Relaxed structures from a DFT study of the aqueous equilibrium [Ir(OH)5(H2O)]²⁻ ⇌ [Ir(OH)6]³⁻ + H⁺

They can include metastable forms and fragments. Learned potentials proposed many of the starting structures.

A dissolved species (6 H, 1 Ir and 6 O atoms, charge -3, singlet), relaxed in B3LYP-D4 in a continuum of water:
13
pbc="F F F"
Ir 0.001 0 -0.001
O -1.612 -0.908 -0.973
O 1.576 0.907 1.032
O -0.228 -1.34 1.588
O -1.324 1.37 0.859
O 0.223 1.285 -1.634
O 1.37 -1.314 -0.877
H 1.381 -2.104 -0.316
H -0.287 2.08 -1.418
H 2.382 0.457 0.737
H -1.684 -0.472 -1.835
H -2.209 1.099 0.575
H 0.409 -1.061 2.263

A dissolved species (6 H, 1 Ir and 6 O atoms, charge -3, singlet), relaxed in B3LYP-D4 in a continuum of water:
13
pbc="F F F"
Ir 0 0 0
O -0.468 -1.99 0.441
O 1.533 -0.619 -1.282
O 1.325 0.015 1.618
O -1.325 -0.015 -1.618
O -1.532 0.619 1.282
O 0.469 1.99 -0.441
H 0.097 -2.232 1.19
H -0.099 2.232 -1.188
H -0.806 -0.311 -2.381
H 1.942 0.193 -1.615
H 0.806 0.313 2.38
H -1.943 -0.193 1.613

A dissolved species (6 H, 1 Ir and 6 O atoms, charge -3, singlet), relaxed in B3LYP-D4 in a continuum of water:
13
pbc="F F F"
Ir -0.104 0.077 -0.01
O -1.242 -1.519 -0.739
O 1.571 -1.159 0.16
O -0.678 -0.379 1.95
O -1.783 1.32 -0.178
O 1.039 1.671 0.718
O 0.423 0.568 -1.974
H -2.495 0.753 -0.511
H 2.285 -0.589 0.484
H 0.891 1.684 1.676
H 1.246 0.093 -2.161
H -1.124 -1.509 -1.701
H -0.028 -1.013 2.287

A dissolved species with 12 outer waters (30 H, 1 Ir and 18 O atoms, charge -3, singlet), relaxed in B3LYP-D4 in a continuum of water:
49
pbc="F F F"
Ir -0.305 0.376 0.372
O -0.626 -1.685 0.418
O 1.037 0.095 -1.203
O 1.243 0.119 1.739
O -1.866 0.625 -0.985
O -1.637 0.691 1.933
O 0.01 2.436 0.325
H 0.179 -2.108 0.759
H -0.838 2.854 0.099
H -1.512 0.476 -1.874
H 1.385 0.966 -1.462
H 0.896 0.362 2.611
H -2.07 -0.148 2.15
O 1.746 2.98 -1.539
H 1.042 2.827 -0.824
H 1.25 3.273 -2.317
O 2.137 -2.365 1.486
H 1.824 -1.433 1.679
H 2.493 -2.282 0.572
O -1.754 -2.752 -1.703
H -1.254 -2.402 -0.899
H -2.626 -2.324 -1.595
O 1.289 3.483 2.37
H 2.135 3.004 2.245
H 0.744 3.136 1.596
O -2.817 -2.16 1.724
H -2.893 -3.102 1.937
H -1.918 -2.053 1.261
O -2.753 3.063 -0.667
H -2.658 3.53 -1.509
H -2.444 2.118 -0.856
O -3.899 -1.059 -0.664
H -3.15 -0.401 -0.788
H -3.684 -1.489 0.19
O 1.967 -3.104 -3.372
H 1.558 -3.95 -3.135
H 1.216 -2.45 -3.375
O 3.324 1.673 1.502
H 4 1.304 2.089
H 2.536 1.037 1.576
O -0.323 1.748 3.97
H 0.262 2.389 3.513
H -0.861 1.338 3.222
O -0.001 -1.234 -3.236
H 0.387 -0.681 -2.487
H -0.708 -1.759 -2.793
O 2.966 -1.7 -1.096
H 2.258 -0.982 -1.114
H 2.717 -2.284 -1.843

A dissolved species with 12 outer waters (30 H, 1 Ir and 18 O atoms, charge -3, singlet), relaxed in B3LYP-D4 in a continuum of water:
49
pbc="F F F"
Ir 0.044 -0.128 0.001
O 0.087 -2.145 0.506
O 1.604 -0.45 -1.341
O 1.377 0.31 1.54
O -1.301 -0.567 -1.528
O -1.523 0.191 1.338
O 0.009 1.894 -0.503
H 0.884 -2.299 1.042
H -0.757 2.044 -1.083
H -0.827 -1.053 -2.221
H 1.806 0.397 -1.764
H 0.878 0.743 2.251
H -1.817 -0.68 1.651
O -0.12 -3.989 -1.329
H -0.011 -3.286 -0.604
H 0.527 -4.676 -1.113
O 3.535 1.654 0.797
H 3.224 2.09 -0.025
H 2.711 1.18 1.124
O 0.054 3.71 1.379
H 0.004 3.015 0.643
H -0.657 4.337 1.183
O -2.308 -2.778 1.487
H -2.856 -2.428 0.75
H -1.373 -2.607 1.174
O -3.712 1.199 0.372
H -2.849 0.841 0.779
H -4.125 1.742 1.057
O -3.606 -1.542 -0.712
H -2.713 -1.232 -1.066
H -3.965 -0.73 -0.31
O -2.502 1.707 -2.126
H -3.047 1.738 -1.312
H -2.037 0.822 -2.023
O -0.715 1.8 3.286
H -1.075 1.157 2.606
H -0.447 2.567 2.733
O 0.763 -2.126 -3.225
H 0.469 -2.88 -2.667
H 1.134 -1.481 -2.552
O 2.692 -1.917 2.028
H 3.281 -1.822 1.251
H 2.169 -1.06 1.973
O 4 -0.969 -0.347
H 3.085 -0.851 -0.751
H 4.127 -0.097 0.079
O 2.277 2.649 -1.536
H 1.36 2.408 -1.172
H 2.242 3.598 -1.721

A dissolved species with 12 outer waters (30 H, 1 Ir and 18 O atoms, charge -3, singlet), relaxed in B3LYP-D4 in a continuum of water:
49
pbc="F F F"
Ir 0.098 0.001 0.168
O -0.502 -1.978 0.433
O 1.678 -0.699 -0.978
O 1.309 -0.17 1.855
O -1.089 0.173 -1.535
O -1.496 0.682 1.339
O 0.698 1.98 -0.101
H 0.186 -2.428 0.952
H 0.048 2.414 -0.679
H -0.584 -0.207 -2.27
H 2.296 0.037 -1.121
H 0.823 0.212 2.603
H -2.071 -0.077 1.538
O -1.319 -3.223 -1.733
H -2.118 -2.68 -1.894
H -0.956 -2.808 -0.888
O -2.769 -1.991 1.716
H -1.872 -2.046 1.246
H -2.582 -2.216 2.638
O -0.464 1.726 3.55
H 0.153 2.375 3.147
H -0.912 1.319 2.75
O -2.846 2.808 0.686
H -3.784 2.568 0.675
H -2.355 1.953 0.938
O 3.233 1.938 -0.856
H 2.249 2.026 -0.677
H 3.565 1.722 0.04
O -1.701 2.731 -1.868
H -1.478 1.754 -1.828
H -2.174 2.877 -1.019
O -3.315 -1.175 -1.692
H -3.748 -0.867 -2.501
H -2.47 -0.616 -1.617
O 1.303 3.327 2.037
H 1.024 2.853 1.18
H 1.145 4.269 1.882
O 0.744 -1.877 -3.101
H 0.004 -2.4 -2.713
H 1.157 -1.406 -2.3
O 3.447 1.396 1.957
H 2.981 2.242 2.099
H 2.678 0.749 1.897
O 1.823 -2.705 2.184
H 1.48 -2.97 3.049
H 1.644 -1.709 2.125
O 2.542 -3.538 -4.259
H 2.425 -3.419 -5.213
H 1.875 -2.927 -3.844

A dissolved species with 12 outer waters (30 H, 1 Ir and 18 O atoms, charge -3, singlet), relaxed in B3LYP-D4 in a continuum of water:
49
pbc="F F F"
Ir -0.035 -0.065 -0.081
O -0.511 -2.056 0.307
O 1.586 -0.709 -1.215
O 1.148 -0.014 1.635
O -1.21 -0.099 -1.797
O -1.674 0.575 1.033
O 0.458 1.92 -0.471
H 0.189 -2.423 0.875
H -0.156 2.254 -1.144
H -0.672 -0.497 -2.498
H 2.072 0.082 -1.497
H 0.687 0.52 2.303
H -2.229 -0.196 1.24
O -2.814 -2.141 1.525
H -1.899 -2.163 1.087
H -2.64 -2.273 2.468
O 0.594 3.607 1.513
H 0.514 2.97 0.725
H 0.082 4.389 1.261
O 3.571 -1.961 0.003
H 3.902 -1.207 0.527
H 2.794 -1.542 -0.484
O 1.787 -2.527 2.161
H 2.469 -2.577 1.458
H 1.51 -1.565 2.093
O 0.74 -2.213 -3.247
H 0.03 -2.733 -2.81
H 1.103 -1.643 -2.507
O -0.734 1.804 3.189
H -0.272 2.536 2.725
H -1.162 1.307 2.429
O -2.996 2.683 0.268
H -2.561 3.41 0.739
H -2.498 1.849 0.568
O -1.27 -3.533 -1.736
H -2.089 -3.039 -1.947
H -0.924 -3.025 -0.937
O 3.053 2.069 -1.038
H 2.064 2.072 -0.882
H 3.396 1.621 -0.236
O -3.356 -1.585 -1.896
H -3.78 -1.368 -2.739
H -2.546 -0.976 -1.846
O 3.651 0.603 1.3
H 3.997 1.011 2.107
H 2.667 0.412 1.483
O -1.963 2.392 -2.333
H -1.689 1.435 -2.21
H -2.384 2.608 -1.472

A dissolved species with 12 outer waters (30 H, 1 Ir and 18 O atoms, charge -3, singlet), relaxed in B3LYP-D4 in a continuum of water:
49
pbc="F F F"
Ir -0.006 -0.203 0.137
O -0.472 -2.078 0.901
O 1.567 -1.055 -0.938
O 1.272 0.086 1.756
O -1.29 -0.472 -1.487
O -1.573 0.653 1.216
O 0.472 1.672 -0.635
H 0.198 -2.31 1.563
H -0.222 1.922 -1.262
H -0.767 -0.795 -2.24
H 2.228 -0.355 -1.083
H 0.772 0.584 2.421
H -2.139 -0.071 1.53
O -3.298 -2.083 -1.226
H -2.522 -1.429 -1.349
H -3.996 -1.78 -1.823
O -1.028 -3.918 -0.927
H -1.873 -3.543 -1.234
H -0.741 -3.256 -0.23
O 1.036 3.548 1.079
H 0.792 4.408 0.709
H 0.769 2.859 0.38
O -0.577 2.296 3.037
H -0.013 2.844 2.45
H -1.015 1.66 2.394
O -2.841 1.621 -0.89
H -2.352 0.935 -1.412
H -2.473 1.384 0.014
O 3.282 1.779 1.47
H 2.761 2.603 1.409
H 2.557 1.085 1.574
O 2.755 -3.157 0.045
H 2.314 -2.332 -0.35
H 3.691 -3.081 -0.19
O -3.016 -2.024 1.592
H -3.359 -2.032 0.675
H -2.027 -2.095 1.435
O -1.83 4.074 -1.46
H -2.543 4.559 -1.901
H -2.215 3.178 -1.265
O 2.123 -2.271 2.636
H 2.432 -2.664 1.79
H 1.823 -1.352 2.364
O 3.022 1.51 -1.349
H 3.352 1.592 -0.429
H 2.038 1.629 -1.213
O 0.724 -1.672 -3.331
H 1.103 -1.439 -2.42
H 1.104 -1.015 -3.932

A dissolved species with 12 outer waters (30 H, 1 Ir and 18 O atoms, charge -3, singlet), relaxed in B3LYP-D4 in a continuum of water:
49
pbc="F F F"
Ir 0.112 0.006 0.06
O -0.673 -1.923 -0.033
O 1.749 -0.64 -1.051
O 1.107 -0.445 1.831
O -0.878 0.506 -1.702
O -1.549 0.624 1.161
O 0.913 1.928 0.129
H -0.131 -2.515 0.508
H 0.513 2.421 -0.603
H -0.329 0.188 -2.437
H 2.414 0.069 -1.052
H 0.694 0.076 2.54
H -2.212 -0.086 1.132
O 3.763 -0.635 1.851
H 2.775 -0.475 1.879
H 3.829 -1.372 1.218
O 0.914 -1.405 -3.455
H 1.287 -1.111 -2.571
H 0.131 -1.943 -3.204
O -0.653 1.296 3.544
H -1.08 0.975 2.691
H -0.315 2.171 3.264
O -3.115 -1.93 0.895
H -2.163 -1.988 0.555
H -3.083 -2.302 1.788
O -1.332 -2.813 -2.428
H -1.029 -2.543 -1.507
H -2.067 -2.185 -2.587
O -2.432 3.068 0.68
H -2.157 2.118 0.863
H -2.145 3.199 -0.25
O 3.431 1.837 -0.595
H 2.468 1.922 -0.295
H 3.492 2.395 -1.383
O 1.139 -3.01 2.197
H 1.62 -3.227 3.009
H 1.112 -1.994 2.155
O 2.887 -2.819 -0.059
H 2.323 -3.022 0.716
H 2.46 -1.998 -0.452
O -3.165 -0.618 -2.32
H -3.451 -0.178 -3.134
H -2.305 -0.152 -2.059
O -1.377 3.056 -1.93
H -1.956 3.189 -2.695
H -1.193 2.058 -1.898
O 0.056 3.612 2.006
H 0.467 2.971 1.352
H -0.867 3.646 1.675
